Relaxed point defects in Na3AuGa4Si8O24 (P2)

Each is one defect in a periodic cell, named by the atoms that it adds and removes. Nearby atoms may have rearranged, and its site needn't be the most stable one. Unless it was free, the lattice is the bulk crystal's, which may come from another functional.

One Au vacancy (Au3Ga16Na12O96Si32, charge -1), relaxed in r2SCAN:
159
Lattice="-8.2258 0 -9.1482 2.3681 -8.7622 -9.1397 -2.3681 -8.7622 9.1397" pbc="T T T"
O -6.213 -11.39 -15.09
O -5.064 -9.101 -15.001
Na -7.033 -9.592 -13.714
Ga -4.392 -7.814 -13.715
Ga -6.986 -6.116 -13.707
O -6.102 -7.685 -12.673
O -3.716 -9.094 -12.427
O -5.274 -11.239 -12.33
O -6.456 -4.917 -12.348
Si -6.536 -12.155 -11.79
Si -3.882 -10.546 -11.795
Si -6.511 -3.422 -11.824
Si -3.457 -6.188 -11.068
Si -6.1 -7.793 -11.04
Si -0.814 -7.779 -11.044
O -7.383 -15.68 -10.478
O -4.741 -7.059 -10.495
O -7.389 -6.934 -10.466
O -2.095 -6.907 -10.483
O -6.26 -9.254 -10.407
O -0.977 -9.241 -10.414
O -6.521 -12.064 -10.157
O -3.877 -10.683 -10.162
O -6.523 -3.296 -10.175
Na -2.934 -8.744 -9.152
Na -5.583 -5.23 -9.165
Ga -8.218 -3.47 -9.162
Na -8.221 -17.509 -9.138
Na -5.574 -13.993 -9.128
Ga -8.221 -12.239 -9.136
Ga -2.938 -12.232 -9.132
Ga -5.577 -10.523 -9.124
Ga -0.281 -10.505 -9.143
Na -8.215 -8.776 -9.127
O -4.633 -12.058 -8.12
O -7.276 -10.707 -8.104
O -1.983 -10.683 -8.121
O -4.634 -3.299 -8.136
O -7.276 -1.924 -8.129
O -7.538 -13.498 -7.867
O -2.235 -13.506 -7.872
O -4.881 -9.25 -7.864
O 0.416 -9.244 -7.871
O -7.542 -4.738 -7.865
O -2.245 -4.738 -7.862
O -6.415 -15.825 -7.797
O -6.416 -7.067 -7.804
O -1.116 -7.064 -7.798
O -3.772 -6.922 -7.814
Si -7.709 -6.206 -7.256
Si -7.699 -14.952 -7.226
Si -5.054 -7.79 -7.248
Si 0.252 -7.782 -7.241
Si -2.411 -6.205 -7.249
Si -4.646 -12.188 -6.471
Si -7.268 -10.617 -6.456
Si -1.994 -10.571 -6.485
Si -4.616 -3.397 -6.505
Si -7.275 -1.791 -6.496
O -0.586 -11.244 -5.96
O -5.89 -2.501 -5.957
O -4.702 -13.684 -5.948
O -8.588 -11.429 -5.933
O -3.295 -11.406 -5.947
O -5.897 -11.297 -5.922
O -7.439 -9.137 -5.86
O -2.148 -9.113 -5.854
O -4.716 -4.89 -5.917
O 0.533 -4.887 -5.9
O -3.29 -2.634 -5.946
O -5.052 -16.45 -5.618
O -2.441 -15.162 -5.616
O -7.713 -15.113 -5.604
O -5.058 -7.677 -5.612
O 0.25 -7.676 -5.609
O -7.733 -6.399 -5.622
O -2.436 -6.4 -5.617
Ga -4.167 -14.878 -4.586
Au -1.477 -13.131 -4.591
Na -9.404 -9.622 -4.578
Na -4.123 -9.621 -4.58
Ga -6.764 -7.901 -4.578
Ga -1.447 -7.87 -4.573
Ga -4.11 -6.163 -4.576
Au -6.763 -4.368 -4.58
Au -1.456 -4.368 -4.553
Na -4.121 -0.83 -4.577
O -3.177 -16.434 -3.536
O -0.489 -15.154 -3.527
O -5.81 -15.111 -3.55
O -8.467 -7.677 -3.541
O -3.165 -7.683 -3.537
O -5.789 -6.394 -3.534
O -0.488 -6.399 -3.53
O -6.088 -9.132 -3.29
O -0.778 -9.11 -3.276
O -8.787 -4.877 -3.253
O -3.498 -4.869 -3.258
O -3.464 -13.645 -3.246
O -4.936 -11.424 -3.22
O 0.357 -11.4 -3.198
O -7.626 -11.294 -3.231
O -2.342 -11.238 -3.184
O -4.948 -2.627 -3.204
O -2.347 -2.474 -3.184
Si -3.608 -12.159 -2.656
Si -6.256 -10.614 -2.697
Si -3.614 -3.385 -2.651
Si -0.937 -1.804 -2.661
Si -0.947 -10.565 -2.649
Si -0.52 -14.965 -1.894
Si -8.471 -7.789 -1.905
Si -3.166 -7.793 -1.902
Si -5.814 -6.205 -1.898
Si -0.509 -6.204 -1.9
O -7.108 -7.066 -1.352
O -1.816 -15.821 -1.346
O -5.987 -13.494 -1.289
O -0.684 -13.497 -1.287
O -3.335 -9.252 -1.275
O -8.643 -9.248 -1.285
O -1.809 -7.066 -1.349
O -4.453 -6.924 -1.338
O -5.982 -4.737 -1.289
O -0.697 -4.742 -1.276
O -3.593 -12.062 -1.017
O -6.248 -10.705 -1.05
O -0.941 -10.69 -1.015
O -3.6 -3.294 -1.017
O -0.946 -1.919 -1.025
Na -2.651 -13.991 -0.001
Ga -5.303 -12.24 -0.018
Ga -7.946 -10.523 -0.029
Ga -2.65 -10.521 -0.003
Na -5.309 -8.777 -0.026
Na -2.649 -5.231 -0.005
O -1.706 -12.063 1.012
O -4.358 -10.691 1.013
O -1.698 -3.295 1.008
O -0.835 -15.673 1.339
O -7.264 -9.259 1.259
O -1.964 -9.252 1.271
O -3.489 -7.066 1.341
O -6.134 -6.939 1.313
O -0.844 -6.925 1.331
Si -7.423 -7.796 1.888
Si -2.131 -7.791 1.895
Si -4.789 -6.204 1.894
Si -4.352 -10.564 2.648
Si -1.685 -3.389 2.642
Si -1.691 -12.163 2.651
O -2.956 -11.24 3.179
O -1.798 -4.875 3.243
O -4.518 -9.108 3.274
O -2.13 -7.678 3.531
Ga -3.849 -7.866 4.566
Ga -1.186 -6.16 4.569
O -2.002 -11.399 5.941
O -3.151 -9.106 5.851
